Relaxed structures from a DFT study of the C54 TiSi2(001) / 7.7 C atoms per nm² / bcc Mo(110) junction

They can include metastable forms and reference structures, such as a clean host or a free molecule. Learned potentials proposed many of the starting structures, and made any amorphous part.

One of the parted halves (C4Mo54Si7Ti4), relaxed in r2SCAN with the first 22 atoms held:
69
Lattice="8.2254 0 0 0.3278 9.4739 0 0 0 34" pbc="T T F"
Mo 0.723 0.046 24.114
Mo 3.744 0.908 24.114
Mo 6.765 1.769 24.114
Mo 1.56 2.63 24.114
Mo 4.581 3.491 24.114
Mo 7.602 4.353 24.114
Mo 2.398 5.214 24.114
Mo 5.418 6.075 24.114
Mo 8.439 6.936 24.114
Mo 3.235 7.798 24.114
Mo 6.256 8.659 24.114
Mo 2.234 0.477 26.33
Mo 5.254 1.338 26.33
Mo 8.275 2.2 26.33
Mo 3.071 3.061 26.33
Mo 6.092 3.922 26.33
Mo 0.887 4.783 26.33
Mo 3.908 5.645 26.33
Mo 6.929 6.506 26.33
Mo 1.724 7.367 26.33
Mo 4.745 8.228 26.33
Mo 7.766 9.09 26.33
Si 4.402 3.301 15.043
Si 0.633 7.393 15.04
Ti 2.999 8.382 14.968
Si 5.821 8.225 15.065
Ti 5.184 5.747 15.188
Si 4.259 0.885 15.295
Ti 6.713 2.092 15.303
Si 7.918 4.392 15.405
Ti 1.958 2.666 15.518
Si 0.586 0.369 15.647
Si 2.611 6.004 15.602
Mo 7.215 6.724 16.835
Mo 6.446 0.056 17.071
Mo 4.462 7.713 17.205
C 5.38 5.836 17.303
Mo 4.512 2.192 17.44
Mo 8.263 2.242 17.408
Mo 3.624 4.686 17.403
Mo 2.493 0.6 17.458
C 2.229 2.854 17.515
Mo 6.371 4.046 17.458
Mo 1.01 4.821 17.499
Mo 1.645 7.525 17.474
C 4.557 0.073 18.109
C 7.971 8.232 18.214
Mo 0.582 0.059 19.534
Mo 5.388 6.028 19.475
Mo 6.242 8.6 19.547
Mo 6.746 1.81 19.622
Mo 1.644 2.657 19.56
Mo 7.628 4.33 19.721
Mo 8.448 6.825 19.721
Mo 3.206 7.842 19.683
Mo 4.628 3.505 19.819
Mo 2.422 5.281 19.773
Mo 3.762 0.943 19.881
Mo 2.192 0.493 21.907
Mo 5.284 1.313 21.924
Mo 8.277 2.185 21.866
Mo 3.053 3.08 21.933
Mo 6.099 3.932 21.91
Mo 0.905 4.759 21.909
Mo 3.916 5.672 21.907
Mo 6.913 6.519 21.874
Mo 1.714 7.399 21.893
Mo 4.747 8.208 21.885
Mo 7.759 9.083 21.858
